Relaxed structures from a DFT study of Se on O's site at the I2 stacking fault on (0001) in ZnO (P63mc)

They can include metastable forms and reference structures, such as a clean host or a free molecule. Learned potentials proposed many of the starting structures, and made any amorphous part.

A guest at one site (O119SeZn120), relaxed in r2SCAN:
240
Lattice="9.7068 -5.6042 0 0 11.2085 0 -1.6178 -0.934 26.0828" pbc="T T T"
Zn 4.853 -2.802 0.013
Zn 8.089 -2.802 0.008
Zn -0.001 -0.001 0.014
Zn 3.234 0.006 -0.003
Zn 1.622 2.797 -0.003
Zn 0 5.603 0.013
Zn 1.618 8.406 0.008
O 4.853 -2.803 1.983
O 8.089 -2.803 1.979
O 0 -0.001 1.984
O 3.235 0.001 1.972
O 6.472 0.001 1.971
O 1.619 2.8 1.972
O 4.853 2.802 1.966
O 8.087 2.8 1.97
O 0 5.603 1.983
O 3.237 5.603 1.971
O 6.469 5.603 1.97
O 1.618 8.406 1.979
Zn 6.472 -3.74 2.6
Zn 1.62 -0.934 2.603
Zn 4.854 -0.932 2.598
Zn 8.086 -0.934 2.602
Zn 0.001 1.869 2.603
Zn 3.237 1.869 2.598
Zn 6.47 1.868 2.598
Zn 1.62 4.669 2.598
Zn 4.853 4.668 2.598
Zn 8.086 4.668 2.598
Zn -0.002 7.474 2.6
Zn 3.235 7.469 2.602
O 6.472 -3.738 4.571
O 1.618 -0.935 4.576
O 4.855 -0.934 4.572
O 8.09 -0.935 4.575
O 0 1.868 4.576
O 3.237 1.868 4.572
O 6.472 1.867 4.571
O 1.619 4.671 4.572
O 4.853 4.67 4.571
O 8.087 4.668 4.571
O -0.001 7.473 4.571
O 3.235 7.473 4.575
Zn 4.855 -2.803 5.197
Zn 8.087 -2.803 5.199
Zn -0.003 -0.002 5.197
Zn 3.236 -0.001 5.196
Zn 6.472 0 5.199
Zn 1.618 2.803 5.196
Zn 4.855 2.802 5.196
Zn 8.09 2.801 5.198
Zn 0.001 5.606 5.197
Zn 3.236 5.605 5.199
Zn 6.471 5.605 5.198
Zn 1.616 8.405 5.199
O 4.858 -2.805 7.169
O 8.085 -2.805 7.171
O -0.005 -0.003 7.171
O 3.236 -0.003 7.169
O 6.476 -0.002 7.172
O 1.616 2.803 7.169
O 4.856 2.803 7.169
O 8.093 2.799 7.17
O 0 5.609 7.169
O 3.236 5.609 7.172
O 6.471 5.608 7.17
O 1.614 8.404 7.171
Zn 6.471 -3.737 7.812
Zn 1.615 -0.937 7.791
Zn 4.856 -0.937 7.791
Zn 8.096 -0.938 7.795
Zn -0.004 1.867 7.791
Zn 3.236 1.868 7.785
Zn 6.475 1.867 7.792
Zn 1.616 4.674 7.791
Zn 4.855 4.673 7.792
Zn 8.082 4.666 7.796
Zn 0 7.472 7.812
Zn 3.236 7.48 7.796
O 6.471 -3.736 9.787
O 1.611 -0.935 9.763
O 4.861 -0.935 9.764
O 8.11 -0.945 9.767
O -0.004 1.863 9.763
O 3.236 1.868 9.757
O 6.476 1.863 9.764
O 1.62 4.677 9.764
O 4.851 4.677 9.764
O 8.069 4.659 9.768
O 0 7.472 9.787
O 3.236 7.496 9.767
Zn 4.855 -2.795 10.417
Zn 8.094 -2.807 10.416
Zn -0.018 -0.01 10.373
Zn 3.236 -0.005 10.371
Zn 6.49 -0.011 10.373
Zn 1.614 2.805 10.371
Zn 4.858 2.805 10.372
Zn 8.084 2.797 10.417
Zn 0.007 5.602 10.417
Zn 3.236 5.625 10.373
Zn 6.465 5.602 10.417
Zn 1.617 8.413 10.416
O -0.038 -0.022 12.346
O 3.236 -0.003 12.349
O 6.51 -0.022 12.346
O 1.616 2.804 12.349
O 4.856 2.804 12.35
O 3.236 5.649 12.346
O 4.855 -2.787 12.397
O 8.102 -2.81 12.396
O 8.077 2.794 12.397
O 0.014 5.598 12.397
O 6.458 5.598 12.397
O 1.617 8.422 12.396
Zn 1.583 0.914 12.912
Zn 4.889 0.914 12.912
Zn 3.236 3.777 12.912
Zn 8.08 -4.68 13.025
Zn 3.236 -1.854 13.034
Zn 6.485 -1.871 13.025
Zn 8.098 0.924 13.025
Zn 0.013 3.729 13.034
Zn 6.459 3.729 13.035
Zn 1.622 6.552 13.025
Zn 4.849 6.551 13.025
Zn -0.013 9.338 13.025
O 1.566 0.905 14.883
O 4.906 0.904 14.883
O 3.236 3.797 14.883
O 8.083 -4.684 15.004
O 6.487 -1.866 15.004
O 3.236 -1.84 15.019
O 8.095 0.92 15.004
O 0.024 3.723 15.019
O 6.447 3.723 15.019
O 1.627 6.551 15.004
O 4.844 6.551 15.004
O -0.015 9.343 15.004
Zn 3.236 1.869 15.253
Zn 6.472 -3.736 15.622
Zn 1.602 -0.918 15.638
Zn 4.87 -0.918 15.638
Zn 8.109 -0.945 15.643
Zn 0.006 1.846 15.638
Zn 6.466 1.846 15.639
Zn 1.64 4.677 15.638
Zn 4.832 4.677 15.639
Zn 8.069 4.659 15.643
Zn 0 7.473 15.622
Zn 3.236 7.496 15.643
O 6.471 -3.736 17.597
O 1.549 -1.015 17.619
O 4.922 -1.015 17.62
O 8.124 -0.954 17.624
O -0.105 1.849 17.619
O 6.576 1.849 17.62
Se 3.236 1.868 17.597
O 8.054 4.65 17.624
O 1.582 4.77 17.62
O 4.889 4.77 17.62
O 0 7.472 17.597
O 3.236 7.513 17.624
Zn 3.236 -1.82 18.247
Zn 0.042 3.712 18.248
Zn 6.429 3.712 18.248
Zn 8.016 -4.708 18.267
Zn 6.541 -1.912 18.267
Zn 8.162 0.896 18.267
Zn 1.615 6.621 18.267
Zn 4.857 6.621 18.267
Zn -0.07 9.296 18.267
Zn 1.336 0.771 18.386
Zn 5.136 0.771 18.386
Zn 3.236 4.062 18.386
O 8.076 -4.676 20.246
O 3.236 -1.861 20.234
O 6.483 -1.876 20.246
O 8.102 0.928 20.246
O 0.006 3.733 20.235
O 6.465 3.733 20.235
O 1.617 6.553 20.246
O 4.855 6.553 20.246
O -0.012 9.332 20.246
O 1.563 0.903 20.332
O 4.908 0.903 20.332
O 3.236 3.799 20.332
Zn 3.236 1.868 20.807
Zn 6.471 -3.736 20.891
Zn 1.613 -0.974 20.911
Zn 4.858 -0.974 20.911
Zn 8.096 -0.938 20.875
Zn -0.037 1.884 20.911
Zn 6.508 1.884 20.911
Zn 1.585 4.694 20.911
Zn 4.886 4.694 20.911
Zn 8.083 4.667 20.875
Zn 0 7.472 20.891
Zn 3.236 7.48 20.875
O 3.235 1.868 22.81
O 6.471 -3.737 22.862
O 1.617 -0.948 22.878
O 4.854 -0.948 22.878
O 8.09 -0.935 22.851
O -0.013 1.874 22.878
O 6.484 1.874 22.878
O 1.606 4.678 22.878
O 4.865 4.678 22.878
O 8.088 4.67 22.851
O 0 7.472 22.862
O 3.235 7.473 22.851
Zn 8.083 -4.677 23.494
Zn 3.235 -1.875 23.502
Zn 6.48 -1.87 23.494
Zn 1.625 0.938 23.459
Zn 4.846 0.938 23.458
Zn 8.094 0.927 23.494
Zn -0.006 3.739 23.502
Zn 3.235 3.727 23.458
Zn 6.477 3.739 23.502
Zn 1.621 6.546 23.494
Zn 4.85 6.546 23.494
Zn -0.009 9.339 23.494
O 1.619 0.935 25.441
O 4.851 0.935 25.44
O 3.235 3.733 25.44
O 8.087 -4.674 25.465
O 3.235 -1.87 25.471
O 6.474 -1.869 25.465
O 8.091 0.931 25.465
O -0.001 3.736 25.471
O 6.473 3.737 25.47
O 1.619 6.541 25.465
O 4.852 6.541 25.465
O -0.004 9.34 25.465
Zn 4.855 -0.928 26.079
Zn 3.235 1.868 26.073
Zn 6.466 1.863 26.079
Zn 1.624 4.668 26.079
Zn 4.847 4.668 26.079

A guest at one site (O119SeZn120), relaxed in r2SCAN:
240
Lattice="9.7068 -5.6042 0 0 11.2085 0 -1.6178 -0.934 26.0828" pbc="T T T"
Se 0 0 1.929
O 6.472 0 1.943
O 3.236 5.605 1.943
O 4.887 -2.821 1.966
O 8.052 -2.702 1.965
O 3.341 -0.017 1.966
O 8.022 2.721 1.965
O 4.82 2.783 1.966
O 1.655 2.902 1.966
O 0 5.643 1.966
O 6.367 5.587 1.965
O 1.686 8.325 1.966
Zn 6.511 -3.759 2.593
Zn 4.926 -0.972 2.612
Zn 8.086 -0.852 2.612
Zn 3.196 1.845 2.593
Zn 6.402 1.825 2.612
Zn 4.781 4.632 2.612
Zn 1.621 4.752 2.612
Zn 3.305 7.429 2.612
Zn 0 7.519 2.593
Zn 1.897 -1.094 2.728
Zn 0 2.19 2.728
Zn 7.811 4.51 2.728
O 6.477 -3.739 4.58
O 4.867 -0.94 4.591
O 8.089 -0.919 4.591
O 3.231 1.866 4.58
O 6.46 1.86 4.59
O 1.619 4.685 4.591
O 4.841 4.664 4.59
O 0 7.479 4.58
O 3.248 7.465 4.591
O 1.672 -0.965 4.674
O 0.001 1.931 4.674
O 8.036 4.639 4.674
Zn 4.86 -2.805 5.221
Zn 0 0 5.151
Zn 6.472 0 5.236
Zn 4.848 2.799 5.22
Zn 0.001 5.612 5.221
Zn 3.236 5.605 5.236
Zn 8.057 -2.778 5.255
Zn 3.273 0.016 5.255
Zn 1.65 2.826 5.255
Zn 8.085 2.763 5.255
Zn 6.435 5.621 5.255
Zn 1.623 8.367 5.255
O 4.855 -2.802 7.196
O 8.078 -2.794 7.222
O 0 0 7.154
O 3.248 0.006 7.222
O 6.472 0 7.206
O 1.629 2.81 7.222
O 4.853 2.802 7.196
O 8.088 2.789 7.222
O 0 5.605 7.196
O 3.236 5.605 7.206
O 6.459 5.61 7.222
O 1.619 8.393 7.222
Zn 6.466 -3.733 7.846
Zn 1.611 -0.929 7.803
Zn 4.859 -0.94 7.839
Zn 8.092 -0.926 7.839
Zn 0 1.86 7.803
Zn 3.242 1.872 7.846
Zn 6.463 1.867 7.839
Zn 1.615 4.679 7.839
Zn 4.849 4.664 7.839
Zn 8.097 4.675 7.803
Zn 0 7.466 7.846
Zn 3.244 7.471 7.839
O 6.471 -3.735 9.815
O 1.617 -0.932 9.784
O 4.856 -0.937 9.81
O 8.091 -0.931 9.809
O 0.001 1.866 9.784
O 3.238 1.87 9.814
O 6.469 1.868 9.81
O 1.617 4.674 9.81
O 4.852 4.668 9.81
O 8.091 4.672 9.785
O 0 7.472 9.815
O 3.24 7.473 9.809
Zn 4.855 -2.802 10.442
Zn 8.096 -2.804 10.425
Zn 0.001 0 10.418
Zn 3.232 -0.004 10.425
Zn 6.472 0 10.437
Zn 1.613 2.801 10.425
Zn 4.854 2.802 10.442
Zn 8.088 2.809 10.427
Zn 0 5.606 10.442
Zn 3.236 5.605 10.437
Zn 6.476 5.6 10.427
Zn 1.62 8.413 10.425
O 4.855 -2.803 12.417
O 8.092 -2.803 12.405
O 0 0 12.398
O 3.235 -0.001 12.404
O 6.473 0 12.413
O 1.617 2.802 12.404
O 4.854 2.802 12.417
O 8.088 2.805 12.406
O 0 5.606 12.417
O 3.236 5.606 12.413
O 6.473 5.602 12.406
O 1.618 8.41 12.405
Zn 8.091 -4.671 13.034
Zn 3.235 -1.867 13.036
Zn 6.476 -1.87 13.036
Zn 1.617 0.934 13.032
Zn 4.852 0.932 13.036
Zn 8.088 0.939 13.039
Zn 0.001 3.736 13.036
Zn 3.233 3.736 13.036
Zn 6.472 3.737 13.041
Zn 1.618 6.543 13.036
Zn 4.857 6.536 13.039
Zn 0 9.343 13.034
O 8.09 -4.672 15.013
O 3.235 -1.866 15.013
O 6.473 -1.87 15.013
O 1.616 0.933 15.011
O 4.854 0.933 15.013
O 8.089 0.937 15.017
O 0.001 3.735 15.013
O 3.235 3.737 15.013
O 6.473 3.737 15.019
O 1.617 6.541 15.013
O 4.856 6.537 15.017
O -0.001 9.342 15.013
Zn 6.474 -3.736 15.642
Zn 1.618 -0.934 15.641
Zn 4.855 -0.935 15.638
Zn 8.09 -0.933 15.635
Zn 0 1.868 15.641
Zn 3.235 1.868 15.634
Zn 6.469 1.868 15.643
Zn 1.618 4.672 15.638
Zn 4.853 4.669 15.643
Zn 8.09 4.671 15.646
Zn 0.001 7.475 15.642
Zn 3.237 7.473 15.635
O 6.473 -3.734 17.616
O 1.619 -0.936 17.615
O 4.854 -0.934 17.61
O 8.089 -0.935 17.607
O -0.001 1.87 17.615
O 3.237 1.869 17.606
O 6.469 1.869 17.617
O 1.618 4.671 17.61
O 4.853 4.668 17.617
O 8.09 4.671 17.621
O 0.002 7.474 17.616
O 3.235 7.474 17.607
Zn 8.09 -4.668 18.244
Zn 3.239 -1.87 18.238
Zn 6.472 -1.863 18.238
Zn 1.621 0.936 18.23
Zn 4.849 0.932 18.238
Zn 8.089 0.931 18.23
Zn 0 3.741 18.238
Zn 3.231 3.733 18.238
Zn 6.47 3.736 18.244
Zn 1.622 6.537 18.238
Zn 4.851 6.54 18.23
Zn 0.002 9.34 18.244
O 8.09 -4.666 20.221
O 3.244 -1.874 20.21
O 6.473 -1.857 20.21
O 1.625 0.938 20.2
O 4.844 0.93 20.21
O 8.09 0.927 20.201
O 0 3.747 20.21
O 3.227 3.73 20.21
O 6.468 3.735 20.221
O 1.628 6.534 20.21
O 4.847 6.542 20.201
O 0.004 9.339 20.221
Zn 6.458 -3.726 20.821
Zn 1.633 -0.927 20.821
Zn 0.014 1.878 20.821
Zn 6.47 1.852 20.821
Zn 4.839 4.677 20.821
Zn 8.089 4.671 20.834
Zn 0.002 7.457 20.821
Zn 4.854 -0.934 20.852
Zn 8.09 -0.933 20.853
Zn 3.235 1.868 20.853
Zn 1.618 4.671 20.852
Zn 3.237 7.472 20.853
O 6.444 -3.72 22.792
O 1.646 -0.918 22.792
O 4.854 -0.934 22.824
O 8.089 -0.934 22.827
O 6.471 1.837 22.792
O 0.028 1.885 22.792
O 3.236 1.869 22.827
O 1.618 4.671 22.824
O 4.826 4.686 22.792
O 8.089 4.671 22.822
O 0.001 7.441 22.792
O 3.235 7.473 22.827
Zn 6.43 3.713 23.35
Zn 8.089 -4.622 23.35
Zn 0.042 9.317 23.35
Zn 3.24 -1.869 23.459
Zn 6.471 -1.864 23.458
Zn 1.618 0.934 23.464
Zn 4.851 0.932 23.458
Zn 8.089 0.935 23.464
Zn 0.001 3.74 23.458
Zn 3.232 3.735 23.458
Zn 1.621 6.536 23.458
Zn 4.854 6.538 23.464
O 8.09 -4.604 25.315
O 6.415 3.704 25.315
O 0.057 9.308 25.315
O 3.241 -1.878 25.432
O 6.478 -1.858 25.432
O 1.598 0.923 25.443
O 4.842 0.935 25.432
O 8.09 0.958 25.443
O -0.006 3.746 25.432
O 3.231 3.726 25.432
O 1.63 6.539 25.432
O 4.874 6.527 25.443
Zn 8.089 4.671 25.662
Zn 3.251 -3.745 26.067
Zn 6.491 -3.732 26.068
Zn 1.612 -0.953 26.068
Zn 4.854 -0.934 26.051
Zn -0.019 1.873 26.068
Zn 3.221 1.86 26.067
Zn 6.458 1.884 26.068
Zn -1.617 4.688 26.067
Zn 1.618 4.671 26.051
Zn 4.86 4.652 26.068
Zn 0.014 7.488 26.068

A guest at one site (O119SeZn120), relaxed in r2SCAN:
240
Lattice="9.7068 -5.6042 0 0 11.2085 0 -1.6178 -0.934 26.0828" pbc="T T T"
Zn 8.017 -2.764 0.005
Zn 9.637 0.044 0.005
Zn 8.161 2.841 0.005
Zn 6.541 5.648 0.005
Zn 1.615 8.325 0.005
Zn 4.856 8.325 0.005
Zn 3.235 -0.322 0.121
Zn 1.339 2.963 0.121
Zn 5.132 2.963 0.121
O 4.854 -2.816 1.984
O 8.076 -2.796 1.984
O 0.005 0.003 1.973
O 6.466 0.003 1.973
O 8.102 2.808 1.984
O -0.012 5.612 1.984
O 3.235 5.598 1.973
O 6.483 5.612 1.984
O 1.617 8.392 1.984
O 3.235 -0.062 2.068
O 1.564 2.833 2.068
O 4.907 2.833 2.068
Zn 3.235 1.868 2.544
Zn 6.471 -3.736 2.629
Zn 1.586 -0.958 2.648
Zn 4.885 -0.958 2.648
Zn 8.083 -0.931 2.614
Zn -0.037 1.852 2.648
Zn 6.508 1.852 2.648
Zn 1.613 4.71 2.648
Zn 4.858 4.71 2.648
Zn 8.095 4.674 2.614
Zn 0 7.472 2.629
Zn 3.235 7.465 2.614
O 3.236 1.868 4.548
O 6.471 -3.736 4.6
O 1.606 -0.942 4.615
O 4.864 -0.942 4.615
O 8.088 -0.934 4.589
O -0.012 1.862 4.615
O 6.483 1.862 4.615
O 1.617 4.684 4.615
O 4.854 4.684 4.615
O 8.09 4.671 4.589
O 0 7.472 4.6
O 3.235 7.472 4.59
Zn 4.85 -2.81 5.232
Zn 8.084 -2.796 5.232
Zn -0.006 -0.003 5.24
Zn 3.235 0.009 5.196
Zn 6.477 -0.003 5.239
Zn 1.625 2.798 5.196
Zn 4.846 2.798 5.196
Zn 8.094 2.809 5.232
Zn -0.008 5.606 5.232
Zn 3.235 5.611 5.239
Zn 6.48 5.606 5.232
Zn 1.621 8.399 5.232
O 4.852 -2.805 7.203
O 8.087 -2.8 7.203
O -0.001 -0.001 7.208
O 3.235 0.002 7.178
O 6.472 -0.001 7.208
O 1.619 2.801 7.178
O 4.851 2.801 7.178
O 8.091 2.805 7.203
O -0.003 5.604 7.203
O 3.235 5.606 7.208
O 6.475 5.605 7.203
O 1.619 8.404 7.203
Zn 6.471 -3.736 7.829
Zn 1.624 -0.932 7.818
Zn 4.847 -0.932 7.818
Zn 8.088 -0.934 7.833
Zn 0.005 1.872 7.818
Zn 3.235 1.868 7.811
Zn 6.467 1.873 7.817
Zn 1.616 4.663 7.818
Zn 4.855 4.664 7.817
Zn 8.09 4.671 7.834
Zn 0 7.472 7.829
Zn 3.235 7.472 7.833
O 6.471 -3.735 9.8
O 1.62 -0.932 9.793
O 4.85 -0.932 9.792
O 8.089 -0.934 9.803
O 0.002 1.869 9.793
O 3.235 1.868 9.786
O 6.47 1.87 9.791
O 1.618 4.667 9.792
O 4.855 4.668 9.791
O 8.09 4.671 9.804
O 0 7.472 9.8
O 3.235 7.472 9.803
Zn 4.853 -2.799 10.423
Zn 8.091 -2.804 10.423
Zn 0.003 0.002 10.424
Zn 3.235 0.003 10.423
Zn 6.468 0.002 10.419
Zn 1.62 2.801 10.423
Zn 4.851 2.801 10.418
Zn 8.088 2.8 10.423
Zn 0.003 5.602 10.423
Zn 3.236 5.601 10.419
Zn 6.469 5.604 10.423
Zn 1.617 8.41 10.423
O 4.852 -2.8 12.401
O 8.091 -2.804 12.401
O 0.001 0.001 12.403
O 3.235 0.002 12.402
O 6.47 0.001 12.397
O 1.619 2.801 12.402
O 4.852 2.801 12.396
O 8.089 2.801 12.401
O 0.001 5.602 12.401
O 3.236 5.602 12.397
O 6.471 5.605 12.401
O 1.617 8.409 12.401
Zn 8.088 -4.671 13.03
Zn 3.235 -1.867 13.03
Zn 6.473 -1.868 13.022
Zn 1.618 0.934 13.034
Zn 4.854 0.935 13.029
Zn 8.089 0.932 13.025
Zn 0 3.735 13.03
Zn 3.237 3.736 13.029
Zn 6.469 3.735 13.022
Zn 1.619 6.539 13.022
Zn 4.852 6.539 13.025
Zn -0.001 9.34 13.03
O 8.088 -4.668 15.009
O 3.234 -1.869 15.009
O 6.473 -1.869 14.999
O 1.618 0.934 15.014
O 4.854 0.936 15.007
O 8.089 0.933 15.002
O -0.002 3.735 15.009
O 3.238 3.736 15.007
O 6.469 3.735 14.999
O 1.618 6.54 14.999
O 4.853 6.539 15.002
O 0.001 9.339 15.009
Zn 6.467 -3.733 15.631
Zn 1.617 -0.936 15.637
Zn 4.857 -0.936 15.623
Zn 8.085 -0.932 15.632
Zn -0.002 1.869 15.637
Zn 3.237 1.869 15.637
Zn 6.475 1.871 15.632
Zn 1.618 4.674 15.623
Zn 4.857 4.673 15.632
Zn 8.085 4.668 15.623
Zn 0 7.467 15.631
Zn 3.235 7.468 15.632
O 6.462 -3.73 17.603
O 1.617 -0.938 17.615
O 4.86 -0.938 17.594
O 8.079 -0.93 17.604
O -0.004 1.87 17.615
O 3.239 1.87 17.614
O 6.479 1.874 17.603
O 1.618 4.678 17.594
O 4.862 4.675 17.603
O 8.082 4.666 17.594
O 0.001 7.462 17.603
O 3.234 7.462 17.604
Zn 8.074 -4.677 18.214
Zn 3.249 -1.877 18.215
Zn 6.47 -1.868 18.247
Zn 1.618 0.934 18.227
Zn 4.868 0.927 18.214
Zn 8.089 0.934 18.245
Zn 6.471 3.736 18.247
Zn -0.002 3.752 18.215
Zn 3.237 3.752 18.215
Zn 1.617 6.537 18.247
Zn 4.853 6.538 18.245
Zn -0.014 9.331 18.214
O 8.061 -4.686 20.185
O 3.263 -1.884 20.185
O 6.472 -1.868 20.22
O 1.618 0.934 20.215
O 4.881 0.919 20.185
O 8.089 0.934 20.218
O 6.47 3.736 20.22
O 0 3.768 20.185
O 3.236 3.768 20.185
O 1.618 6.539 20.22
O 4.853 6.538 20.218
O -0.028 9.324 20.185
Zn 1.618 -0.982 20.743
Zn -0.041 1.892 20.743
Zn 3.277 1.892 20.743
Zn 6.467 -3.735 20.852
Zn 4.853 -0.934 20.857
Zn 8.086 -0.931 20.852
Zn 6.475 1.869 20.852
Zn 1.618 4.67 20.857
Zn 4.856 4.673 20.852
Zn 8.089 4.67 20.857
Zn -0.001 7.469 20.852
Zn 3.236 7.469 20.852
O 1.617 -1 22.708
O -0.057 1.901 22.708
O 3.292 1.901 22.708
O 6.466 -3.726 22.825
O 4.833 -0.922 22.836
O 8.077 -0.935 22.825
O 6.476 1.879 22.825
O 1.618 4.647 22.836
O 4.865 4.67 22.825
O 8.109 4.682 22.836
O 0.006 7.462 22.825
O 3.229 7.463 22.825
Zn 1.618 0.934 23.055
Zn 8.089 0.934 23.445
Zn 4.853 6.538 23.445
Zn 8.095 -4.651 23.461
Zn 3.216 -1.872 23.461
Zn 6.456 -1.859 23.46
Zn 4.847 0.953 23.461
Zn -0.014 3.721 23.461
Zn 3.249 3.721 23.461
Zn 6.486 3.745 23.46
Zn 1.618 6.521 23.46
Zn 0.019 9.336 23.461
O 7.984 -4.652 25.442
O 3.272 -1.967 25.442
O 6.437 -1.849 25.442
Se 1.618 0.934 25.405
O 8.089 0.934 25.42
O 4.958 0.952 25.442
O -0.068 3.818 25.442
O 3.303 3.818 25.442
O 6.505 3.756 25.442
O 1.618 6.5 25.442
O 4.853 6.538 25.42
O -0.037 9.241 25.442
Zn -1.578 -0.911 26.069
Zn 4.813 -0.911 26.069
Zn 1.618 4.624 26.069
